Relaxed surfaces of Po2Te3 (R-3m)

Miller indices refer to the conventional cell with roughly a = 4.6 Å, c = 28.0 Å. A slab's termination, or an adsorbate's site, needn't be the most stable one. Unless it was free, the lattice is the bulk crystal's, which may come from another functional.

A (0 1 -1 11) slab (12 Po and 18 Te atoms), relaxed in r2SCAN+rVV10:
30
Lattice="4.6975 0 0 2.3487 17.3165 0 0 0 27.8855" pbc="T T F"
Te 0.376 2.325 7.285
Po 2.226 4.447 7.829
Te 4.931 6.406 8.767
Te 4.485 16.226 9.251
Po 2.502 8.739 9.593
Po 0.231 1.022 9.95
Te 4.496 10.78 10.16
Te 2.363 2.986 10.995
Te 2.631 12.762 11.091
Po 4.624 5.263 11.733
Po 4.645 14.945 11.906
Te 2.588 7.358 12.47
Te 6.751 17.055 13.021
Te 4.722 9.399 13.345
Po 2.426 1.832 13.839
Po 2.271 11.571 14.047
Te 4.673 4.003 14.54
Te 4.992 13.665 14.864
Te 2.109 6.045 15.415
Po 2.401 15.774 15.98
Po 4.771 8.14 16.153
Te 2.066 0.641 16.794
Te 2.334 10.416 16.89
Te 4.899 2.622 17.726
Po 4.467 12.38 17.936
Po 2.196 4.664 18.292
Te 2.561 14.493 18.635
Te 4.464 6.996 19.118
Po 2.471 8.955 20.057
Te 4.322 11.078 20.6

A (0 1 -1 11) slab (24 Po and 36 Te atoms), relaxed in r2SCAN+rVV10:
60
Lattice="4.6975 0 0 0 34.633 0 0 0 26.6979" pbc="T T F"
Te 0 34.621 7.421
Te 2.349 27.074 7.791
Te 0 9.84 7.891
Po 0 19.595 8.061
Po 2.349 2.12 8.155
Po 0 29.036 8.352
Po 2.349 11.823 8.47
Te 0 4.092 8.566
Te 2.349 21.473 8.621
Te 2.349 30.939 9.302
Te 0 13.777 9.376
Te 0 23.456 9.508
Te 2.349 6.244 9.643
Po 2.349 16.026 9.662
Po 0 33.274 9.956
Po 2.349 25.539 10.327
Po 0 8.246 10.406
Te 0 17.85 10.548
Te 2.349 0.694 10.906
Te 2.349 10.24 11.533
Te 0 27.454 11.47
Te 2.349 19.916 11.713
Te 0 2.667 11.755
Po 2.349 29.663 12.213
Po 0 12.461 12.391
Po 2.349 4.785 12.48
Po 0 22.013 12.456
Te 0 31.746 12.937
Te 2.349 14.454 13.162
Te 2.349 24.032 13.278
Te 0 6.892 13.42
Te 0 16.47 13.536
Te 2.349 33.811 13.761
Po 2.349 8.91 14.242
Po 0 26.139 14.218
Po 2.349 18.463 14.307
Po 0 1.261 14.485
Te 2.349 28.257 14.943
Te 0 11.008 14.984
Te 2.349 3.469 15.228
Te 0 20.683 15.165
Te 0 30.23 15.792
Te 2.349 13.074 16.15
Po 2.349 22.678 16.292
Po 0 5.385 16.371
Po 2.349 32.283 16.741
Po 0 14.897 17.036
Te 0 24.68 17.055
Te 2.349 7.468 17.19
Te 2.349 17.147 17.322
Te 0 34.618 17.396
Te 0 9.451 18.077
Te 2.349 26.832 18.132
Po 0 19.101 18.228
Po 2.349 1.888 18.346
Po 0 28.804 18.543
Po 2.349 11.329 18.637
Te 2.349 21.084 18.807
Te 0 3.85 18.907
Te 2.349 30.936 19.277

A (01-18) slab (12 Po and 18 Te atoms), relaxed in r2SCAN+rVV10:
30
Lattice="4.6975 0 0 0 13.9659 0 0 0 29.1128" pbc="T T F"
Te 0 3.103 7.375
Po 2.349 5.135 7.61
Te 0 7.144 8.288
Po 2.349 9.779 8.722
Te 0 11.791 8.924
Te 2.349 13.868 9.695
Po 0 2.179 10.21
Te 2.349 4.265 10.957
Po 0 6.472 11.261
Te 2.349 8.781 11.531
Te 0 10.927 12.213
Po 2.349 13.05 12.639
Te 0 1.237 13.356
Po 2.349 3.469 13.982
Te 0 5.641 14.399
Te 2.349 7.817 14.714
Po 0 9.989 15.13
Te 2.349 12.221 15.757
Po 0 0.408 16.474
Te 2.349 2.531 16.9
Te 0 4.677 17.582
Po 2.349 6.986 17.852
Te 0 9.193 18.155
Po 2.349 11.279 18.902
Te 0 13.556 19.418
Te 2.349 1.667 20.188
Po 0 3.679 20.391
Te 2.349 6.314 20.825
Po 0 8.323 21.503
Te 2.349 10.355 21.738

A (1 0 -1 10) slab (24 Po and 36 Te atoms), relaxed in r2SCAN+rVV10:
60
Lattice="9.3949 0 0 0 16.1631 0 0 0 27.6604" pbc="T T F"
Te 0 3.202 7.322
Te 0 9.576 7.365
Po 0 12.781 7.361
Te 0 15.823 7.429
Po 0 6.142 7.482
Te 2.383 6.369 9.297
Te 7.012 6.369 9.297
Po 2.389 16.057 9.264
Po 7.006 16.057 9.264
Te 2.328 3.029 9.382
Te 7.067 3.029 9.382
Po 2.326 9.506 9.362
Po 7.068 9.506 9.362
Te 2.359 12.793 9.436
Te 7.036 12.793 9.436
Po 4.697 3.177 11.397
Te 4.697 9.638 11.407
Po 4.697 12.823 11.529
Po 0 3.271 11.63
Te 4.697 6.428 11.608
Te 4.697 16.139 11.553
Te 0 0.05 11.736
Te 0 6.497 11.712
Te 0 9.7 11.686
Po 0 12.978 11.695
Te 2.25 3.413 13.83
Te 7.144 3.413 13.83
Po 2.289 6.663 13.8
Po 7.106 6.663 13.8
Te 2.223 9.853 13.829
Te 7.172 9.853 13.829
Te 2.223 13.136 13.831
Te 7.172 13.136 13.831
Po 2.289 0.163 13.86
Po 7.106 0.163 13.86
Te 0 0.329 15.948
Te 0 6.776 15.924
Po 0 3.555 16.03
Po 0 10.011 15.965
Te 0 13.289 15.974
Te 4.697 0.398 16.052
Te 4.697 6.85 16.107
Po 4.697 10.167 16.132
Po 4.697 3.649 16.264
Te 4.697 13.351 16.253
Te 2.359 10.196 18.225
Te 7.036 10.196 18.225
Te 2.328 3.797 18.279
Te 7.067 3.797 18.279
Po 2.326 13.483 18.299
Po 7.068 13.483 18.299
Te 2.383 0.457 18.363
Te 7.012 0.457 18.363
Po 2.389 6.933 18.397
Po 7.006 6.933 18.397
Po 0 0.684 20.179
Te 0 7.166 20.232
Te 0 3.624 20.338
Po 0 10.208 20.3
Te 0 13.414 20.296

A (10-17) slab (24 Po and 36 Te atoms), relaxed in r2SCAN+rVV10:
60
Lattice="9.3949 0 0 -2.3487 12.9408 0 0 0 31.3985" pbc="T T F"
Te 2.194 1.509 7.297
Te 2.612 4.961 7.72
Po 3.091 7.853 8.019
Po 6.786 7.875 8.511
Te 6.685 11.382 8.713
Te 2.305 11.156 8.853
Po 4.561 1.361 9.028
Po 0.007 1.348 9.193
Te 4.655 4.371 9.553
Te -0.005 4.556 9.975
Te -0.231 7.855 10.171
Te 4.696 7.685 10.51
Po 0.089 10.791 10.808
Po 4.673 11.027 10.926
Te 6.85 1.223 11.326
Te 2.313 1.068 11.683
Po 7.123 4.253 11.828
Po 2.342 4.355 12.12
Te 2.279 7.317 12.699
Te 6.944 7.418 12.682
Te 6.987 10.747 13.025
Te 2.404 10.569 13.105
Po 0.086 0.753 13.704
Po 4.6 0.849 13.82
Te 4.64 3.955 14.235
Te 0.106 3.973 14.444
Po 4.791 7.148 14.727
Po -0.055 7.346 15.013
Te 4.474 10.478 15.363
Te -0.059 10.294 15.573
Te 7.105 0.668 15.826
Te 2.573 0.484 16.036
Po 7.101 3.616 16.385
Po 2.255 3.814 16.672
Te 6.94 6.988 16.955
Te 2.406 7.007 17.163
Po 2.446 10.112 17.579
Po 6.96 10.208 17.695
Te 4.642 0.392 18.294
Te 0.059 0.215 18.374
Te 0.102 3.544 18.717
Te 4.767 3.644 18.699
Po 4.704 6.606 19.279
Po -0.077 6.709 19.571
Te 4.734 9.893 19.715
Te 0.196 9.739 20.073
Po 0.025 12.875 20.473
Po 6.958 0.171 20.59
Te 2.351 3.277 20.889
Te 7.277 3.106 21.228
Te 7.051 6.406 21.423
Te 2.391 6.59 21.845
Po 7.039 9.614 22.205
Po 2.485 9.601 22.371
Te 2.392 12.746 22.546
Te -1.988 12.52 22.685
Po 0.26 3.087 22.887
Po 3.955 3.109 23.38
Te 4.434 6 23.678
Te 4.852 9.452 24.102
